Relaxed structures from a DFT study of Ag on Al's site in InAl3P4 (P-43m)

They can include metastable forms and reference structures, such as a clean host or a free molecule. Learned potentials proposed many of the starting structures, and made any amorphous part.

A periodic cell (InAl3P4), relaxed in r2SCAN:
{"group": "P-43m", "cell": {"a": 5.579}, "sites": [["Al", "3c", 0, 0.5, 0.5], ["In", "1a", 0, 0, 0], ["P", "4e", 0.261, 0.261, 0.261]]}

A periodic cell (1 Ag, 17 Al, 6 In and 24 P atoms, charge -2), relaxed in r2SCAN:
48
Lattice="-5.5794 -5.5794 5.5794 -5.5794 5.5794 5.5794 -5.5794 0 -11.1589" pbc="T T T"
P -7.04 -1.444 -9.696
Al -8.387 -0.013 -8.316
P -9.719 -1.488 -7.007
P -7.107 1.399 -6.996
Al -8.36 -2.844 -5.563
In -5.623 0.001 -5.599
Al -8.38 2.735 -5.594
P -9.633 -4.18 -4.162
P -7.036 -1.466 -4.107
P -9.718 1.448 -4.104
Ag -11.163 -2.793 -2.794
Al -5.594 -2.786 -2.78
Al -8.366 0 -2.752
Al -2.792 0.008 -2.789
Al -11.163 2.781 -2.789
P -7.036 -4.133 -1.451
P -4.128 -1.45 -1.451
P -12.603 1.445 -1.472
P -7.015 1.487 -1.456
P -9.7 4.131 -1.466
P -9.623 -1.412 -1.409
Al -8.364 -2.752 -0.001
In -16.694 0.002 0.015
In -11.128 -0.023 -0.028
In -5.59 0.005 0.006
Al -8.378 2.805 -0.007
P -9.695 -4.134 1.439
P -12.6 -1.486 1.427
P -7.027 -1.447 1.489
P -4.126 1.446 1.452
P -9.713 1.48 1.463
P -7.033 4.133 1.452
Al -13.933 -0.012 2.737
Al -11.148 -2.788 2.757
Al -5.595 -2.789 2.824
Al -8.37 0.03 2.79
Al -5.571 2.792 2.779
P -7.048 -4.134 4.143
P -9.712 -1.448 4.091
P -7.029 1.479 4.119
P -4.125 4.109 4.105
Al -8.378 -2.751 5.583
In -11.151 0.005 5.57
In -5.608 -0.021 5.605
Al -8.364 2.804 5.589
P -7.116 -1.407 6.987
P -9.73 1.484 7.038
Al -8.376 0 8.332

A periodic cell (1 Ag, 17 Al, 6 In and 24 P atoms), relaxed in r2SCAN:
48
Lattice="-5.5794 -5.5794 5.5794 -5.5794 5.5794 5.5794 -5.5794 0 -11.1589" pbc="T T T"
P -7.03 -1.404 -9.678
P -9.668 -1.446 -7.038
P -7.155 1.529 -6.942
Al -8.267 -2.782 -5.655
In -11.162 -5.506 -5.552
In -5.576 0.071 -5.612
Al -8.471 2.801 -5.504
P -9.583 -4.051 -4.215
P -6.991 -1.446 -4.154
P -9.753 1.399 -4.082
Ag -11.16 -2.802 -2.793
Al -8.364 -0.056 -2.793
Al -2.791 -0.014 -2.79
Al -11.161 2.801 -2.79
Al -5.618 2.784 -2.813
P -12.567 1.399 -1.498
P -7.06 1.442 -1.47
P -9.709 4.17 -1.481
P -6.998 -4.112 -1.434
P -9.587 -1.532 -1.369
P -4.11 -1.467 -1.445
In -11.137 -0.074 -0.024
In -5.597 -0.011 -0.015
Al -8.387 2.803 -0.028
Al -8.289 -2.812 0.082
P -9.698 1.442 1.432
P -4.168 1.466 1.435
P -7.048 4.116 1.445
P -9.698 -4.123 1.474
P -12.651 -1.441 1.458
P -6.994 -1.448 1.503
Al -5.548 -2.793 2.813
Al -8.371 0.002 2.791
Al -13.931 0.066 2.792
Al -2.81 0.068 2.789
Al -11.137 2.789 2.782
Al -5.608 2.788 2.801
P -7.046 -4.122 4.109
P -9.748 -1.452 4.076
P -7.045 1.441 4.153
P -4.17 4.131 4.152
Al -8.454 -2.81 5.501
In -5.599 -0.075 5.6
In -11.143 -0.01 5.589
Al -8.354 2.803 5.612
P -7.157 -1.525 6.948
P -9.686 1.444 7.051
Al -8.38 -0.053 8.369

A periodic cell (1 Ag, 17 Al, 6 In and 24 P atoms, atomic moments summing to 1.1 μB), relaxed in r2SCAN:
48
Lattice="-5.5794 -5.5794 5.5794 -5.5794 5.5794 5.5794 -5.5794 0 -11.1589" pbc="T T T"
P -7.054 -1.438 -9.681
P -9.722 -1.483 -7.006
P -7.169 1.435 -7.006
Al -8.31 -2.789 -5.595
In -5.559 0.045 -5.639
Al -8.431 2.791 -5.563
In -11.176 -5.531 -5.523
In -11.175 -0.047 -5.532
P -6.992 -1.431 -4.154
P -9.571 -4.142 -4.147
P -9.727 1.442 -4.104
Ag -11.162 -2.817 -2.792
Al -8.32 0.02 -2.814
Al -2.791 -0.001 -2.789
Al -11.162 2.798 -2.79
P -6.995 -4.131 -1.458
P -4.119 -1.46 -1.46
P -12.595 1.442 -1.474
P -7.02 1.477 -1.467
P -9.685 4.136 -1.481
P -9.573 -1.44 -1.449
In -11.144 -0.046 -0.05
Al -8.313 -2.802 0.006
In -5.595 -0.008 -0.015
Al -8.37 2.798 -0.012
P -9.684 -4.122 1.437
P -12.597 -1.482 1.426
P -9.698 1.44 1.429
P -7.026 -1.448 1.472
P -4.169 1.447 1.459
P -7.04 4.123 1.46
Al -11.142 -2.794 2.767
Al -5.601 -2.793 2.813
Al -13.884 -0.015 2.78
Al -8.371 0.005 2.79
Al -2.855 -0.013 2.799
Al -11.142 2.789 2.768
Al -5.603 2.788 2.812
P -7.057 -4.121 4.146
P -9.713 -1.451 4.106
P -7.045 1.44 4.154
P -4.169 4.146 4.152
Al -8.428 -2.801 5.577
In -11.146 -0.009 5.589
Al -8.372 2.798 5.595
P -7.168 -1.436 7.029
P -9.726 1.477 7.047
Al -8.422 0.022 8.391

A periodic cell (1 Ag, 17 Al, 6 In and 24 P atoms, charge +2, atomic moments summing to 1.1 μB), relaxed in r2SCAN:
48
Lattice="-5.5794 -5.5794 5.5794 -5.5794 5.5794 5.5794 -5.5794 0 -11.1589" pbc="T T T"
P -7.048 -1.427 -9.676
P -9.702 -1.462 -7.017
P -7.177 1.492 -6.985
Al -8.279 -2.755 -5.635
In -5.527 0.069 -5.633
In -11.17 -0.06 -5.546
Al -8.463 2.828 -5.523
P -9.574 -4.082 -4.166
P -6.983 -1.423 -4.167
P -9.742 1.422 -4.097
Ag -11.164 -2.807 -2.785
Al -8.322 -0.001 -2.831
Al -2.789 -0.016 -2.792
Al -11.162 2.805 -2.789
Al -5.586 2.784 -2.81
P -6.982 -4.113 -1.453
P -4.11 -1.465 -1.456
P -12.58 1.424 -1.48
P -7.039 1.464 -1.469
P -9.692 4.149 -1.484
P -9.566 -1.5 -1.428
In -11.146 -0.056 -0.035
In -5.6 -0.027 -0.032
Al -8.369 2.8 -0.019
Al -8.282 -2.833 0.056
P -12.618 -1.458 1.439
P -9.68 1.431 1.421
P -9.687 -4.116 1.463
P -7.01 -1.447 1.482
P -4.181 1.467 1.453
P -7.043 4.116 1.458
Al -5.576 -2.796 2.807
Al -13.89 0.012 2.813
Al -8.37 -0.012 2.79
Al -2.85 0.011 2.764
Al -11.126 2.787 2.757
Al -5.621 2.786 2.825
P -7.054 -4.116 4.117
P -9.729 -1.451 4.094
P -7.061 1.426 4.165
P -4.181 4.153 4.167
Al -8.457 -2.832 5.521
In -5.63 -5.51 5.626
In -11.14 -0.024 5.602
Al -8.371 2.795 5.603
P -7.177 -1.498 7.008
P -9.704 1.46 7.05
Al -8.42 -0.003 8.411

A periodic cell (1 Ag, 17 Al, 6 In and 24 P atoms, charge +4), relaxed in r2SCAN:
48
Lattice="-5.5794 -5.5794 5.5794 -5.5794 5.5794 5.5794 -5.5794 0 -11.1589" pbc="T T T"
P -7.056 -1.441 -9.679
P -7.211 1.478 -7.05
P -9.727 -1.479 -6.993
In -5.498 0.089 -5.672
Al -8.277 -2.737 -5.617
In -11.235 -5.487 -5.492
In -11.172 -0.072 -5.519
Al -8.464 2.838 -5.54
P -6.97 -1.395 -4.187
P -9.542 -4.077 -4.086
P -9.743 1.437 -4.106
Al -8.282 0.043 -2.863
Ag -11.168 -2.79 -2.777
Al -2.786 -0.01 -2.795
Al -11.165 2.804 -2.787
P -6.962 -4.111 -1.471
P -9.52 -1.501 -1.501
P -4.1 -1.464 -1.471
P -12.588 1.435 -1.469
P -7.023 1.492 -1.47
P -9.683 4.136 -1.484
In -11.145 -0.071 -0.066
In -5.608 -0.049 -0.058
Al -8.26 -2.847 0.044
Al -8.362 2.796 -0.009
P -9.679 -4.107 1.445
P -12.595 -1.475 1.412
P -9.668 1.415 1.408
P -7.013 -1.442 1.475
P -4.197 1.465 1.472
P -7.048 4.115 1.471
Al -2.889 -0.05 2.748
Al -11.119 2.789 2.724
Al -11.144 -2.795 2.76
Al -5.598 -2.797 2.814
Al -13.849 -0.046 2.829
Al -8.371 -0.025 2.791
Al -5.632 2.787 2.853
P -7.063 -4.106 4.136
P -9.727 -1.447 4.101
P -7.071 1.411 4.176
P -4.197 4.176 4.189
Al -8.478 -2.844 5.533
In -11.132 -0.042 5.624
Al -8.378 2.787 5.593
P -7.217 -1.494 7.072
P -9.719 1.485 7.054
Al -8.461 0.032 8.441

A periodic cell (1 Ag, 17 Al, 6 In and 24 P atoms, charge -1, atomic moments summing to 0.6 μB), relaxed in r2SCAN:
48
Lattice="-5.5794 -5.5794 5.5794 -5.5794 5.5794 5.5794 -5.5794 0 -11.1589" pbc="T T T"
P -7.032 -1.423 -9.688
Al -8.388 0.029 -8.347
P -9.691 -1.463 -7.022
P -7.138 1.463 -6.965
In -11.138 -5.539 -5.559
Al -8.311 -2.813 -5.614
In -5.599 0.039 -5.604
Al -8.43 2.768 -5.545
P -9.603 -4.116 -4.193
P -7.013 -1.456 -4.133
P -9.737 1.42 -4.091
Ag -11.161 -2.799 -2.791
Al -8.364 -0.03 -2.772
Al -2.792 -0.005 -2.789
Al -11.161 2.79 -2.79
Al -5.597 2.789 -2.82
P -12.583 1.42 -1.487
P -7.036 1.463 -1.463
P -9.706 4.152 -1.473
P -7.017 -4.119 -1.443
P -9.599 -1.472 -1.385
P -4.121 -1.458 -1.447
Al -8.324 -2.782 0.044
In -11.131 -0.049 -0.026
In -5.594 -0.003 -0.001
Al -8.381 2.805 -0.018
P -12.629 -1.461 1.441
P -9.704 1.461 1.445
P -4.147 1.459 1.443
P -7.039 4.124 1.449
P -9.696 -4.128 1.459
P -7.009 -1.449 1.499
Al -5.568 -2.79 2.82
Al -13.933 0.03 2.766
Al -8.37 0.017 2.791
Al -11.154 2.791 2.788
Al -5.59 2.789 2.793
P -7.047 -4.127 4.123
P -9.732 -1.452 4.079
P -7.038 1.461 4.139
P -4.148 4.12 4.13
Al -8.418 -2.781 5.537
In -11.147 -0.003 5.576
In -5.606 -0.049 5.603
Al -8.361 2.805 5.603
P -7.141 -1.47 6.965
P -9.709 1.461 7.044
Al -8.377 -0.029 8.351
